Relaxed structures from a DFT study of Si on Ti's site in TiC (Fm-3m)

They can include metastable forms and reference structures, such as a clean host or a free molecule. Learned potentials proposed many of the starting structures, and made any amorphous part.

A periodic cell (C64SiTi63), relaxed in PBEsol:
128
Lattice="0 8.5862 8.5862 8.5862 0 8.5862 8.5862 8.5862 0" pbc="T T T"
Ti 2.141 0.001 2.143
C 2.141 2.145 2.143
Ti 4.29 2.147 2.145
C 4.291 4.295 2.146
Ti 6.439 4.296 2.145
C 6.441 6.444 2.143
Ti 8.584 6.444 2.143
C 8.584 8.588 2.088
Ti 4.291 0.001 4.293
Ti 2.143 2.147 4.291
C 4.291 2.148 4.293
Ti 6.439 2.147 4.294
C 2.144 4.295 4.293
Ti 4.291 4.295 4.293
C 6.438 4.295 4.293
Ti 8.584 4.295 4.293
C 4.291 6.441 4.293
Ti 6.439 6.442 4.291
C 8.584 6.443 4.289
Ti 10.729 6.442 4.291
C 6.439 8.588 4.289
Ti 8.584 8.588 4.275
C 10.729 8.588 4.289
C 8.584 10.733 4.289
Ti 6.441 0.001 6.442
Ti 4.292 2.147 6.44
C 6.441 2.145 6.442
Ti 8.584 2.145 6.442
Ti 2.143 4.296 6.44
C 4.291 4.295 6.439
Ti 6.439 4.293 6.44
C 8.584 4.291 6.441
Ti 10.729 4.293 6.44
C 2.141 6.444 6.442
Ti 4.29 6.442 6.44
C 6.438 6.442 6.44
Ti 8.584 6.442 6.44
C 10.73 6.442 6.44
Ti 12.878 6.442 6.44
C 4.287 8.588 6.441
Ti 6.439 8.588 6.44
C 8.584 8.588 6.436
Ti 10.729 8.588 6.44
C 12.881 8.588 6.441
C 6.438 10.734 6.44
Ti 8.584 10.733 6.44
C 10.73 10.734 6.44
C 8.584 12.885 6.441
Si 8.584 0.002 8.585
Ti 6.441 2.145 8.586
C 8.584 2.09 8.586
Ti 10.728 2.145 8.586
Ti 4.291 4.295 8.586
C 6.439 4.291 8.586
Ti 8.584 4.277 8.586
C 10.729 4.291 8.586
Ti 12.877 4.295 8.586
Ti 2.141 6.444 8.586
C 4.287 6.443 8.586
Ti 6.439 6.442 8.586
C 8.584 6.438 8.586
Ti 10.729 6.442 8.586
C 12.881 6.443 8.586
Ti 15.027 6.444 8.586
C 2.087 8.588 8.586
Ti 4.273 8.588 8.586
C 6.434 8.588 8.586
Ti 8.584 8.588 8.586
C 10.734 8.588 8.586
Ti 12.895 8.588 8.586
C 15.081 8.588 8.586
C 4.287 10.733 8.586
Ti 6.439 10.733 8.586
C 8.584 10.738 8.586
Ti 10.729 10.733 8.586
C 12.881 10.733 8.586
C 6.439 12.885 8.586
Ti 8.584 12.899 8.586
C 10.729 12.885 8.586
C 8.584 15.085 8.586
Ti 8.584 2.145 10.729
Ti 6.439 4.293 10.731
C 8.584 4.291 10.731
Ti 10.729 4.293 10.731
Ti 4.29 6.442 10.731
C 6.438 6.442 10.732
Ti 8.584 6.442 10.731
C 10.73 6.442 10.732
Ti 12.878 6.442 10.731
C 4.287 8.588 10.731
Ti 6.439 8.588 10.731
C 8.584 8.588 10.736
Ti 10.73 8.588 10.731
C 12.881 8.588 10.731
Ti 15.027 8.588 10.729
C 6.438 10.734 10.732
Ti 8.584 10.733 10.731
C 10.73 10.734 10.732
Ti 12.878 10.733 10.731
C 15.027 10.731 10.729
C 8.584 12.885 10.731
Ti 10.729 12.882 10.731
C 12.877 12.881 10.732
C 10.727 15.03 10.729
Ti 8.584 4.295 12.879
Ti 6.439 6.442 12.88
C 8.584 6.443 12.883
Ti 10.729 6.442 12.88
C 6.439 8.588 12.883
Ti 8.584 8.588 12.897
C 10.729 8.588 12.883
Ti 12.877 8.588 12.879
C 8.584 10.733 12.883
Ti 10.729 10.733 12.88
C 12.877 10.734 12.879
Ti 15.025 10.733 12.878
C 10.73 12.881 12.879
Ti 12.877 12.881 12.879
C 15.024 12.881 12.879
C 12.877 15.028 12.879
Ti 8.584 6.444 15.029
Ti 10.728 8.588 15.028
C 10.728 10.731 15.028
Ti 12.876 10.733 15.026
C 12.877 12.881 15.026
Ti 15.025 12.882 15.026
C 15.027 15.03 15.028
C 8.584 8.588 15.083
